Relaxed surfaces of NiCo2Ge3 (Pnma)

Miller indices refer to the conventional cell with roughly a = 15.9 Å, b = 3.3 Å, c = 6.0 Å. A slab's termination, or an adsorbate's site, needn't be the most stable one. Unless it was free, the lattice is the bulk crystal's, which may come from another functional.

A (011) slab (24 Co, 36 Ge and 12 Ni atoms), relaxed in r2SCAN:
72
Lattice="6.8113 0 0 0 16.4569 0 0 0 21.4095" pbc="T T F"
Ge 4.628 9.315 7.07
Ge 1.214 10.035 7.091
Ge 4.62 14.651 7.091
Ge 1.223 15.371 7.069
Ge 4.625 3.766 7.213
Ge 1.219 4.462 7.213
Ni 2.619 8.304 7.837
Ni 6.024 16.381 7.837
Co 2.608 2.76 7.862
Co 6.014 5.469 7.862
Co 6.021 10.938 7.89
Co 2.615 13.748 7.89
Ni 6.632 8.336 8.036
Ni 3.227 16.35 8.036
Co 6.613 2.794 8.068
Co 3.207 5.434 8.068
Co 3.205 10.904 8.112
Co 6.611 13.782 8.112
Ge 1.233 1.057 8.638
Ge 4.639 7.171 8.638
Ge 4.636 1.615 8.662
Ge 1.23 6.613 8.662
Ge 1.231 12.064 8.74
Ge 4.637 12.622 8.74
Ge 3.16 3.817 9.858
Ge 6.566 4.412 9.858
Ge 3.157 9.322 9.858
Ge 6.577 9.909 9.868
Ge 3.172 14.777 9.868
Ge 6.563 15.364 9.858
Co 1.183 2.703 10.544
Co 4.588 5.526 10.544
Ni 4.592 0.011 10.626
Ni 1.187 8.218 10.626
Co 4.586 10.952 10.645
Co 1.181 13.734 10.645
Co 5.136 2.724 10.764
Co 1.73 5.505 10.764
Ni 5.13 8.24 10.783
Ni 1.724 16.446 10.784
Co 1.728 10.931 10.865
Co 5.134 13.755 10.865
Ge 3.145 1.68 11.541
Ge 6.551 6.549 11.541
Ge 6.565 1.093 11.552
Ge 3.159 7.136 11.551
Ge 6.562 12.046 11.552
Ge 3.157 12.64 11.552
Ge 1.68 3.835 12.67
Ge 5.085 4.394 12.67
Ge 5.086 9.844 12.747
Ge 1.68 14.842 12.748
Ge 1.678 9.286 12.771
Ge 5.084 15.399 12.771
Co 6.517 2.675 13.298
Co 3.112 5.554 13.298
Co 3.109 11.023 13.341
Co 6.515 13.662 13.341
Ni 3.09 0.107 13.373
Ni 6.496 8.122 13.374
Co 3.701 2.71 13.519
Co 0.296 5.519 13.519
Co 0.303 10.988 13.547
Co 3.708 13.697 13.547
Ni 0.292 0.076 13.573
Ni 3.698 8.153 13.573
Ge 5.097 11.995 14.196
Ge 1.691 12.691 14.197
Ge 5.094 1.087 14.34
Ge 1.697 1.807 14.318
Ge 5.103 6.422 14.318
Ge 1.688 7.142 14.34

A (011) slab with H added as an adsorbate (24 Co, 36 Ge, 1 H and 12 Ni atoms, net moment 0.1 μB), relaxed in r2SCAN with the first 36 atoms held:
73
Lattice="6.8113 0 0 0 16.4569 0 0 0 21.4095" pbc="T T F"
Ge 4.628 9.315 5.82
Ge 1.214 10.035 5.841
Ge 4.62 14.651 5.841
Ge 1.223 15.371 5.819
Ge 4.625 3.766 5.963
Ge 1.219 4.462 5.963
Co 2.608 2.76 6.612
Co 6.014 5.469 6.612
Ni 2.619 8.304 6.587
Co 6.021 10.938 6.64
Co 2.615 13.748 6.64
Ni 6.024 16.381 6.587
Co 6.613 2.794 6.818
Co 3.207 5.434 6.818
Ni 6.632 8.336 6.786
Ni 3.227 16.35 6.786
Co 3.205 10.904 6.862
Co 6.611 13.782 6.862
Ge 1.233 1.057 7.388
Ge 4.636 1.615 7.412
Ge 1.23 6.613 7.412
Ge 4.639 7.171 7.388
Ge 1.231 12.064 7.49
Ge 4.637 12.622 7.49
Ge 3.16 3.817 8.608
Ge 6.566 4.412 8.608
Ge 3.157 9.322 8.608
Ge 6.577 9.909 8.618
Ge 3.172 14.777 8.618
Ge 6.563 15.364 8.608
Co 1.183 2.703 9.294
Co 4.588 5.526 9.294
Ni 4.592 0.011 9.376
Ni 1.187 8.218 9.376
Co 4.586 10.952 9.395
Co 1.181 13.734 9.395
Co 5.141 2.727 9.531
Co 1.732 5.504 9.525
Ni 5.138 8.23 9.541
Ni 1.719 16.448 9.539
Co 1.73 10.931 9.617
Co 5.138 13.753 9.616
Ge 6.567 1.105 10.322
Ge 3.152 1.664 10.285
Ge 6.556 6.53 10.307
Ge 3.162 7.144 10.301
Ge 6.565 12.043 10.304
Ge 3.159 12.64 10.302
Ge 1.723 3.835 11.369
Ge 5.052 4.394 11.364
Ge 1.675 9.274 11.528
Ge 5.084 9.827 11.501
Ge 1.687 14.849 11.502
Ge 5.098 15.405 11.522
Ni 3.112 0.107 12.13
Co 6.549 2.764 12.131
Co 3.119 5.552 12.055
Ni 6.492 8.088 12.112
Co 3.109 11.016 12.091
Co 6.521 13.663 12.097
Ni 0.309 0.101 12.33
Co 3.7 2.712 12.25
Co 0.272 5.446 12.335
Ni 3.683 8.14 12.334
Co 0.305 10.984 12.299
Co 3.718 13.701 12.295
Ge 5.099 11.988 12.941
Ge 1.699 12.688 12.945
Ge 5.12 1.131 13.075
Ge 1.73 1.806 13.062
Ge 5.097 6.42 13.072
Ge 1.665 7.104 13.104
H 6.799 4.036 13.152

A (011) slab with H added as an adsorbate (24 Co, 36 Ge, 1 H and 12 Ni atoms, net moment 0.3 μB), relaxed in r2SCAN with the first 36 atoms held:
73
Lattice="6.8113 0 0 0 16.4569 0 0 0 21.4095" pbc="T T F"
Ge 4.628 9.315 5.82
Ge 1.214 10.035 5.841
Ge 4.62 14.651 5.841
Ge 1.223 15.371 5.819
Ge 4.625 3.766 5.963
Ge 1.219 4.462 5.963
Co 2.608 2.76 6.612
Co 6.014 5.469 6.612
Ni 2.619 8.304 6.587
Co 6.021 10.938 6.64
Co 2.615 13.748 6.64
Ni 6.024 16.381 6.587
Co 6.613 2.794 6.818
Co 3.207 5.434 6.818
Ni 6.632 8.336 6.786
Ni 3.227 16.35 6.786
Co 3.205 10.904 6.862
Co 6.611 13.782 6.862
Ge 1.233 1.057 7.388
Ge 4.636 1.615 7.412
Ge 1.23 6.613 7.412
Ge 4.639 7.171 7.388
Ge 1.231 12.064 7.49
Ge 4.637 12.622 7.49
Ge 3.16 3.817 8.608
Ge 6.566 4.412 8.608
Ge 3.157 9.322 8.608
Ge 6.577 9.909 8.618
Ge 3.172 14.777 8.618
Ge 6.563 15.364 8.608
Co 1.183 2.703 9.294
Co 4.588 5.526 9.294
Ni 4.592 0.011 9.376
Ni 1.187 8.218 9.376
Co 4.586 10.952 9.395
Co 1.181 13.734 9.395
Co 5.134 2.729 9.52
Co 1.723 5.497 9.524
Ni 5.125 8.237 9.543
Ni 1.724 16.445 9.536
Co 1.729 10.927 9.621
Co 5.137 13.753 9.614
Ge 6.564 1.096 10.299
Ge 3.144 1.68 10.289
Ge 6.55 6.548 10.275
Ge 3.154 7.125 10.285
Ge 6.567 12.045 10.302
Ge 3.158 12.641 10.298
Ge 1.698 3.845 11.422
Ge 5.092 4.399 11.436
Ge 5.103 9.853 11.483
Ge 1.687 14.839 11.498
Ge 5.089 15.397 11.52
Ge 1.681 9.258 11.555
Co 6.528 2.677 12.041
Ni 3.096 0.107 12.122
Co 3.114 5.577 12.077
Ni 6.494 8.114 12.093
Co 3.115 11.015 12.077
Co 6.519 13.661 12.092
Ni 0.301 0.076 12.317
Co 3.709 2.71 12.265
Co 0.311 5.514 12.253
Ni 3.719 8.161 12.272
Co 0.31 10.986 12.295
Co 3.713 13.694 12.295
Ge 5.102 11.991 12.943
Ge 1.7 12.682 12.941
Ge 5.107 1.089 13.083
Ge 1.703 1.806 13.064
Ge 5.116 6.449 13.068
Ge 1.689 7.126 13.185
H 1.745 7.621 14.644

A (011) slab with H added as an adsorbate (24 Co, 36 Ge, 1 H and 12 Ni atoms, net moment 0.6 μB), relaxed in r2SCAN with the first 36 atoms held:
73
Lattice="6.8113 0 0 0 16.4569 0 0 0 21.4095" pbc="T T F"
Ge 4.628 9.315 5.82
Ge 1.214 10.035 5.841
Ge 4.62 14.651 5.841
Ge 1.223 15.371 5.819
Ge 4.625 3.766 5.963
Ge 1.219 4.462 5.963
Co 2.608 2.76 6.612
Co 6.014 5.469 6.612
Ni 2.619 8.304 6.587
Co 6.021 10.938 6.64
Co 2.615 13.748 6.64
Ni 6.024 16.381 6.587
Co 6.613 2.794 6.818
Co 3.207 5.434 6.818
Ni 6.632 8.336 6.786
Ni 3.227 16.35 6.786
Co 3.205 10.904 6.862
Co 6.611 13.782 6.862
Ge 1.233 1.057 7.388
Ge 4.636 1.615 7.412
Ge 1.23 6.613 7.412
Ge 4.639 7.171 7.388
Ge 1.231 12.064 7.49
Ge 4.637 12.622 7.49
Ge 3.16 3.817 8.608
Ge 6.566 4.412 8.608
Ge 3.157 9.322 8.608
Ge 6.577 9.909 8.618
Ge 3.172 14.777 8.618
Ge 6.563 15.364 8.608
Co 1.183 2.703 9.294
Co 4.588 5.526 9.294
Ni 4.592 0.011 9.376
Ni 1.187 8.218 9.376
Co 4.586 10.952 9.395
Co 1.181 13.734 9.395
Co 5.135 2.726 9.518
Co 1.74 5.516 9.524
Ni 5.135 8.238 9.529
Ni 1.725 16.445 9.544
Co 1.733 10.934 9.627
Co 5.138 13.747 9.615
Ge 6.565 1.093 10.3
Ge 3.144 1.682 10.292
Ge 6.551 6.546 10.29
Ge 3.169 7.159 10.331
Ge 6.571 12.054 10.31
Ge 3.162 12.634 10.316
Ge 1.68 3.851 11.43
Ge 5.078 4.406 11.431
Ge 5.137 9.842 11.434
Ge 1.629 9.289 11.464
Ge 1.697 14.816 11.514
Ge 5.091 15.378 11.528
Co 6.517 2.679 12.043
Ni 3.094 0.1 12.115
Co 3.104 5.591 12.066
Ni 6.495 8.12 12.139
Co 3.14 10.905 12.146
Co 6.539 13.648 12.119
Ni 0.303 0.065 12.313
Co 3.704 2.712 12.271
Co 0.278 5.529 12.275
Co 0.292 10.99 12.308
Co 3.716 13.669 12.301
Ni 3.654 8.25 12.42
Ge 5.098 11.977 12.96
Ge 1.745 12.626 12.963
Ge 5.102 1.08 13.073
Ge 1.699 1.801 13.058
Ge 5.084 6.456 13.073
Ge 1.661 7.142 13.105
H 3.429 9.749 13.225

A (011) slab with Cl added as an adsorbate (1 Cl, 24 Co, 36 Ge and 12 Ni atoms, net moment 0.2 μB), relaxed in r2SCAN with the first 36 atoms held:
73
Lattice="6.8113 0 0 0 16.4569 0 0 0 21.4095" pbc="T T F"
Ge 4.628 9.315 5.82
Ge 1.214 10.035 5.841
Ge 4.62 14.651 5.841
Ge 1.223 15.371 5.819
Ge 4.625 3.766 5.963
Ge 1.219 4.462 5.963
Co 2.608 2.76 6.612
Co 6.014 5.469 6.612
Ni 2.619 8.304 6.587
Co 6.021 10.938 6.64
Co 2.615 13.748 6.64
Ni 6.024 16.381 6.587
Co 6.613 2.794 6.818
Co 3.207 5.434 6.818
Ni 6.632 8.336 6.786
Ni 3.227 16.35 6.786
Co 3.205 10.904 6.862
Co 6.611 13.782 6.862
Ge 1.233 1.057 7.388
Ge 4.636 1.615 7.412
Ge 1.23 6.613 7.412
Ge 4.639 7.171 7.388
Ge 1.231 12.064 7.49
Ge 4.637 12.622 7.49
Ge 3.16 3.817 8.608
Ge 6.566 4.412 8.608
Ge 3.157 9.322 8.608
Ge 6.577 9.909 8.618
Ge 3.172 14.777 8.618
Ge 6.563 15.364 8.608
Co 1.183 2.703 9.294
Co 4.588 5.526 9.294
Ni 4.592 0.011 9.376
Ni 1.187 8.218 9.376
Co 4.586 10.952 9.395
Co 1.181 13.734 9.395
Co 5.134 2.726 9.517
Co 1.724 5.5 9.529
Ni 5.13 8.239 9.533
Ni 1.724 16.445 9.535
Co 1.728 10.929 9.618
Co 5.136 13.754 9.614
Ge 6.564 1.094 10.299
Ge 3.144 1.679 10.29
Ge 6.549 6.549 10.277
Ge 3.16 7.13 10.283
Ge 6.565 12.046 10.302
Ge 3.157 12.642 10.297
Ge 1.695 3.842 11.423
Ge 5.085 4.387 11.424
Ge 1.671 9.28 11.531
Ge 5.098 9.85 11.49
Ge 1.684 14.841 11.498
Ge 5.086 15.398 11.52
Co 6.526 2.676 12.041
Ni 3.093 0.107 12.124
Co 3.119 5.573 12.064
Ni 6.493 8.111 12.111
Co 3.111 11.02 12.079
Co 6.517 13.662 12.094
Ni 0.296 0.076 12.319
Co 3.704 2.707 12.268
Co 0.291 5.503 12.253
Ni 3.698 8.163 12.286
Co 0.305 10.993 12.3
Co 3.71 13.695 12.295
Ge 5.098 11.994 12.943
Ge 1.697 12.689 12.945
Ge 5.098 6.435 13.05
Ge 5.103 1.089 13.085
Ge 1.699 1.804 13.065
Ge 1.681 7.118 13.125
Cl 1.783 7.749 15.218

A (011) slab with Cl added as an adsorbate (1 Cl, 24 Co, 36 Ge and 12 Ni atoms, net moment 0.6 μB), relaxed in r2SCAN with the first 36 atoms held:
73
Lattice="6.8113 0 0 0 16.4569 0 0 0 21.4095" pbc="T T F"
Ge 4.628 9.315 5.82
Ge 1.214 10.035 5.841
Ge 4.62 14.651 5.841
Ge 1.223 15.371 5.819
Ge 4.625 3.766 5.963
Ge 1.219 4.462 5.963
Co 2.608 2.76 6.612
Co 6.014 5.469 6.612
Ni 2.619 8.304 6.587
Co 6.021 10.938 6.64
Co 2.615 13.748 6.64
Ni 6.024 16.381 6.587
Co 6.613 2.794 6.818
Co 3.207 5.434 6.818
Ni 6.632 8.336 6.786
Ni 3.227 16.35 6.786
Co 3.205 10.904 6.862
Co 6.611 13.782 6.862
Ge 1.233 1.057 7.388
Ge 4.636 1.615 7.412
Ge 1.23 6.613 7.412
Ge 4.639 7.171 7.388
Ge 1.231 12.064 7.49
Ge 4.637 12.622 7.49
Ge 3.16 3.817 8.608
Ge 6.566 4.412 8.608
Ge 3.157 9.322 8.608
Ge 6.577 9.909 8.618
Ge 3.172 14.777 8.618
Ge 6.563 15.364 8.608
Co 1.183 2.703 9.294
Co 4.588 5.526 9.294
Ni 4.592 0.011 9.376
Ni 1.187 8.218 9.376
Co 4.586 10.952 9.395
Co 1.181 13.734 9.395
Co 5.142 2.725 9.521
Co 1.742 5.506 9.528
Ni 5.121 8.235 9.547
Ni 1.742 0.002 9.556
Co 1.734 10.932 9.614
Co 5.134 13.748 9.611
Ge 6.569 1.079 10.287
Ge 3.16 1.706 10.343
Ge 6.559 6.562 10.288
Ge 6.565 12.043 10.304
Ge 3.157 12.641 10.308
Ge 3.165 7.121 10.357
Ge 1.627 3.836 11.357
Ge 5.098 4.399 11.374
Ge 1.691 9.296 11.507
Ge 5.075 9.851 11.494
Ge 1.678 14.828 11.494
Ge 5.054 15.379 11.506
Co 6.504 2.667 12.039
Ni 3.073 0.108 12.139
Ni 6.512 8.161 12.101
Co 3.107 11.028 12.11
Co 6.506 13.663 12.094
Co 3.096 5.47 12.172
Ni 0.249 0.037 12.311
Co 0.283 5.538 12.272
Co 0.302 10.985 12.298
Co 3.696 13.68 12.317
Co 3.663 2.779 12.424
Ni 3.687 8.158 12.366
Ge 1.631 1.744 12.998
Ge 5.144 6.493 13.03
Ge 5.102 11.989 12.961
Ge 1.677 12.691 12.96
Ge 5.071 1.067 13.076
Ge 1.677 7.174 13.125
Cl 3.407 4.235 14.182
